Relaxed surfaces of HfNb2Mo (F-43m)

Miller indices refer to the conventional cell with roughly a = 6.6 Å. A slab's termination, or an adsorbate's site, needn't be the most stable one. Unless it was free, the lattice is the bulk crystal's, which may come from another functional.

A (110) slab (7 Hf, 7 Mo and 14 Nb atoms), relaxed in r2SCAN:
28
Lattice="4.6744 0 0 0 6.6106 0 0 0 29.0233" pbc="T T F"
Hf 0 0.011 7.473
Nb 2.337 4.922 7.509
Mo 2.337 1.668 7.739
Nb 0 3.32 7.688
Nb 0 1.656 9.809
Mo 0 4.959 9.797
Nb 2.337 6.593 9.812
Hf 2.337 3.327 9.892
Mo 2.337 1.642 12.195
Nb 0 3.302 12.189
Nb 2.337 4.972 12.2
Hf 0 6.604 12.164
Nb 2.337 0.006 14.512
Nb 0 1.656 14.512
Hf 2.337 3.294 14.512
Mo 0 4.945 14.512
Mo 2.337 1.642 16.828
Nb 0 3.302 16.834
Nb 2.337 4.972 16.823
Hf 0 6.604 16.859
Hf 2.337 3.327 19.131
Nb 0 1.656 19.214
Mo 0 4.959 19.227
Nb 2.337 6.593 19.211
Mo 2.337 1.668 21.285
Nb 0 3.32 21.335
Hf 0 0.011 21.55
Nb 2.337 4.922 21.515

A (111) slab (8 Hf, 8 Mo and 16 Nb atoms), relaxed in r2SCAN with the first 14 atoms held:
32
Lattice="4.6744 0 0 0 8.0963 0 0 0 30.2666" pbc="T T F"
Nb 2.337 1.349 12.271
Nb 0 5.398 12.271
Mo 0 0 13.225
Mo 2.337 4.048 13.225
Hf 0 2.699 14.179
Hf 2.337 6.747 14.179
Nb 2.337 1.349 15.133
Nb 0 5.398 15.133
Nb 0 0 16.087
Nb 2.337 4.048 16.087
Mo 0 2.699 17.042
Mo 2.337 6.747 17.042
Hf 2.337 1.349 17.996
Hf 0 5.398 17.996
Nb 0 0.064 7.79
Nb 0 2.596 8.637
Nb 2.337 6.766 8.659
Mo 2.337 1.248 9.412
Mo 0 5.526 9.435
Hf 2.337 4.011 10.233
Hf 0 0.02 10.485
Nb 0 2.71 11.261
Nb 2.337 6.72 11.342
Nb 0 0.025 18.919
Nb 2.337 4.025 18.977
Nb 2.337 6.719 19.786
Nb 0 2.73 19.951
Mo 2.337 1.213 20.734
Mo 0 5.447 20.922
Hf 0 0.111 21.761
Hf 2.337 3.72 21.804
Nb 2.337 6.474 22.309

A (311) slab (7 Hf, 7 Mo and 14 Nb atoms), relaxed in r2SCAN with the first 10 atoms held:
28
Lattice="4.6744 0 0 -2.3372 7.7516 0 0 0 28.454" pbc="T T F"
Mo 0 5.638 11.985
Nb 0 2.819 12.483
Nb 0 0 12.981
Hf 2.337 4.933 13.48
Mo 2.337 2.114 13.978
Nb 0 7.047 14.476
Nb 0 4.228 14.974
Hf 0 1.409 15.473
Mo 2.337 6.342 15.971
Nb 2.337 3.523 16.469
Hf 0 0.252 7.624
Mo 2.337 5.314 8.271
Nb 2.337 2.124 8.713
Nb 0 7.021 8.881
Hf 0 4.256 9.412
Mo 0 1.441 10.014
Nb 2.337 6.411 10.506
Nb 2.337 3.596 10.918
Hf 2.337 0.726 11.471
Nb 2.337 0.745 17.01
Hf 0 5.636 17.431
Mo 0 2.844 17.997
Nb 0 0.062 18.436
Nb 2.337 4.879 18.963
Hf 2.337 1.918 19.562
Mo 0 6.83 19.871
Nb 0 4.173 20.185
Nb 2.337 6.601 20.942

A (331) slab (7 Hf, 7 Mo and 14 Nb atoms), relaxed in r2SCAN with the first 10 atoms held:
28
Lattice="4.6744 0 0 2.3372 10.1877 0 0 0 25.2369" pbc="T T F"
Nb 2.337 0.536 10.912
Mo 2.337 9.115 11.291
Hf 4.674 7.507 11.671
Nb 2.337 5.898 12.05
Nb 4.674 4.29 12.429
Mo 2.337 2.681 12.808
Hf 4.674 1.072 13.187
Nb 4.674 9.651 13.566
Nb 2.337 8.043 13.945
Mo 4.674 6.434 14.325
Nb 1.986 4.928 7.833
Nb 4.549 3.135 8.077
Mo 2.34 1.713 8.476
Hf 2.379 10.176 8.6
Nb 4.734 8.493 8.959
Nb 2.339 7.068 9.489
Mo 4.628 5.392 9.634
Hf 2.285 3.782 10.254
Nb 4.647 2.155 10.537
Hf 2.346 4.818 14.631
Nb 4.682 3.187 15.092
Nb 2.342 1.538 15.472
Mo 2.337 10.098 15.755
Hf 4.667 8.594 16.3
Nb 2.331 6.931 16.599
Nb 4.682 5.297 16.798
Mo 2.348 3.73 17.029
Hf 4.687 1.963 17.549

A (210) slab (14 Hf, 14 Mo and 28 Nb atoms), relaxed in r2SCAN:
56
Lattice="6.6106 0 0 0 14.7818 0 0 0 25.3473" pbc="T T F"
Hf 0.042 0.013 7.691
Nb 3.313 14.581 7.856
Nb 1.694 12.554 8.284
Nb 4.915 5.509 8.44
Mo 4.97 12.615 8.448
Mo 1.666 5.221 8.589
Hf 3.306 3.027 8.834
Hf 6.574 10.361 8.933
Nb 6.554 3.163 9.025
Nb 3.325 10.396 9.123
Nb 1.704 8.158 9.584
Mo 1.675 0.712 9.721
Nb 4.949 0.764 9.69
Mo 4.928 8.231 9.79
Nb 3.301 5.945 10.48
Hf 0.009 6 10.503
Nb 0.003 13.285 10.484
Hf 3.306 13.28 10.58
Nb 1.626 3.729 11.116
Mo 4.975 3.741 11.072
Mo 1.644 11.039 11.213
Nb 4.953 11.055 11.244
Nb 3.29 1.51 11.858
Hf 6.606 1.522 11.917
Nb 0.008 8.896 11.882
Hf 3.294 8.886 11.968
Mo 1.672 6.652 12.674
Nb 4.952 6.652 12.674
Nb 1.592 14.043 12.674
Mo 5.002 14.043 12.674
Hf 3.294 4.418 13.379
Hf 6.606 11.782 13.43
Nb 0.008 4.407 13.465
Nb 3.29 11.794 13.489
Nb 4.953 2.249 14.104
Mo 1.644 2.264 14.134
Nb 1.626 9.575 14.231
Mo 4.975 9.563 14.276
Hf 3.306 0.024 14.768
Hf 0.009 7.304 14.844
Nb 0.003 0.019 14.863
Nb 3.301 7.359 14.867
Mo 4.928 5.073 15.558
Mo 1.675 12.592 15.627
Nb 4.949 12.54 15.658
Nb 1.704 5.146 15.763
Nb 3.325 2.908 16.224
Nb 6.554 10.14 16.322
Hf 6.574 2.943 16.414
Hf 3.306 10.276 16.513
Mo 1.666 8.083 16.758
Mo 4.97 0.689 16.899
Nb 4.915 7.795 16.907
Nb 1.694 0.75 17.064
Nb 3.313 13.504 17.491
Hf 0.042 13.291 17.656
